Relaxed point defects in RuNb11Si24 (C222)

Each is one defect in a periodic cell, named by the atoms that it adds and removes. Nearby atoms may have rearranged, and its site needn't be the most stable one. Unless it was free, the lattice is the bulk crystal's, which may come from another functional.

Nb in place of one Ru atom (Nb23RuSi48), relaxed in PBEsol:
72
Lattice="4.7696 8.2612 0 4.7696 -8.2612 0 0 0 -13.1407" pbc="T T T"
Si 4.785 -6.934 -13.128
Si 2.388 -2.83 -13.139
Si 7.158 -2.805 -13.139
Si 4.761 -1.324 -13.128
Nb 4.773 4.132 -13.135
Nb 5.955 -6.185 -10.951
Nb 3.591 -2.072 -10.951
Si 1.175 -0.637 -10.967
Si 3.602 0.641 -10.967
Nb 5.937 2.058 -10.963
Si 3.529 3.467 -10.953
Si 6.016 4.798 -10.953
Nb 3.608 6.207 -10.963
Si 3.539 -4.793 -10.949
Si 6.006 -3.464 -10.949
Si 5.915 -0.66 -10.948
Si 8.4 0.664 -10.948
Nb 3.581 -6.195 -8.762
Si 6.019 -4.791 -8.758
Si 3.527 -3.466 -8.758
Nb 1.198 -2.06 -8.763
Nb 5.965 -2.062 -8.762
Si 3.63 -0.661 -8.758
Si 8.405 -0.661 -8.76
Si 1.146 0.665 -8.758
Si 5.91 0.664 -8.761
Nb 3.578 2.063 -8.763
Si 6.012 3.466 -8.763
Si 3.534 4.799 -8.763
Si 4.775 -6.937 -6.569
Nb 4.773 -4.129 -6.57
Si 2.388 -2.807 -6.569
Si 7.158 -2.807 -6.569
Si 4.771 -1.32 -6.57
Nb 2.388 0.002 -6.569
Nb 7.158 0.002 -6.569
Si 4.772 1.324 -6.569
Si 2.388 2.811 -6.569
Si 7.158 2.811 -6.569
Nb 4.773 4.133 -6.568
Si 4.775 6.941 -6.569
Si 3.534 -4.795 -4.375
Si 6.012 -3.462 -4.375
Nb 3.578 -2.06 -4.375
Si 1.147 -0.661 -4.38
Si 5.911 -0.661 -4.378
Si 3.63 0.665 -4.38
Si 8.405 0.664 -4.378
Nb 1.199 2.063 -4.374
Nb 5.965 2.066 -4.376
Si 3.527 3.471 -4.38
Si 6.019 4.795 -4.38
Nb 3.581 6.199 -4.377
Nb 3.608 -6.203 -2.175
Si 6.016 -4.794 -2.185
Si 3.529 -3.463 -2.185
Nb 5.937 -2.054 -2.175
Si 8.4 -0.66 -2.19
Si 3.601 -0.637 -2.171
Si 1.175 0.641 -2.17
Si 5.916 0.664 -2.19
Nb 3.591 2.076 -2.188
Si 6.007 3.468 -2.189
Si 3.54 4.798 -2.19
Nb 5.955 6.19 -2.187
Nb 4.773 -4.129 -0.003
Ru 2.389 0.002 0.001
Nb 7.158 0.001 0.001
Si 4.762 1.327 -0.011
Si 2.388 2.834 0.001
Si 7.158 2.809 0.001
Si 4.785 6.937 -0.011

One Ru vacancy (Nb22RuSi48), relaxed in PBEsol:
71
Lattice="4.7696 8.2612 0 4.7696 -8.2612 0 0 0 -13.1407" pbc="T T T"
Si 4.783 -6.926 -13.119
Si 4.761 -1.331 -13.129
Si 7.153 2.798 -13.131
Nb 4.777 4.147 -13.128
Nb 5.958 -6.183 -10.956
Si 3.537 -4.786 -10.954
Si 6.003 -3.461 -10.959
Nb 3.591 -2.07 -10.955
Si 5.918 -0.652 -10.956
Si 1.149 -0.634 -10.992
Si 3.595 0.646 -10.971
Si 8.403 0.656 -10.954
Nb 5.937 2.059 -10.957
Si 3.534 3.47 -10.954
Si 6.031 4.802 -10.966
Nb 3.604 6.211 -10.969
Si 6.02 -4.791 -8.759
Si 3.523 -3.458 -8.756
Nb 1.197 -2.056 -8.772
Nb 5.958 -2.063 -8.767
Si 3.622 -0.655 -8.76
Si 8.402 -0.666 -8.757
Si 1.147 0.666 -8.759
Si 5.901 0.663 -8.761
Nb 3.577 2.065 -8.766
Nb 8.345 2.065 -8.762
Si 6.008 3.472 -8.766
Si 3.532 4.8 -8.767
Si 4.776 -6.948 -6.566
Nb 4.768 -4.135 -6.573
Si 2.37 -2.816 -6.558
Si 7.152 -2.812 -6.578
Si 4.76 -1.327 -6.574
Nb 2.376 -0.007 -6.558
Nb 7.149 0.002 -6.574
Si 4.768 1.325 -6.566
Si 2.378 2.799 -6.563
Si 7.143 2.815 -6.568
Nb 4.767 4.134 -6.568
Si 4.776 6.946 -6.562
Si 3.538 -4.802 -4.382
Si 5.996 -3.484 -4.367
Nb 3.58 -2.065 -4.384
Nb 8.32 -2.071 -4.403
Si 5.913 -0.652 -4.368
Si 3.62 0.653 -4.378
Si 8.385 0.661 -4.381
Nb 1.197 2.031 -4.361
Nb 5.944 2.092 -4.365
Si 3.525 3.47 -4.374
Si 1.182 -0.791 -4.285
Si 5.95 4.909 -4.311
Nb 3.605 -6.205 -2.173
Si 6.008 -4.802 -2.186
Si 3.47 -3.45 -2.202
Nb 5.939 -2.062 -2.173
Si 8.487 -0.697 -2.204
Si 3.607 -0.645 -2.168
Si 5.919 0.66 -2.191
Nb 3.576 2.054 -2.188
Si 6.01 3.509 -2.18
Si 3.538 4.793 -2.2
Si 1.157 0.573 -2.136
Si 2.319 -2.698 -0.067
Si 4.854 6.834 -0.097
Nb 4.752 -4.102 -0.018
Si 7.168 -2.8 -0.008
Ru 2.403 -0.052 -0.003
Nb 7.176 -0.012 -0.01
Si 4.78 1.333 -0.013
Si 2.38 2.858 -0.005
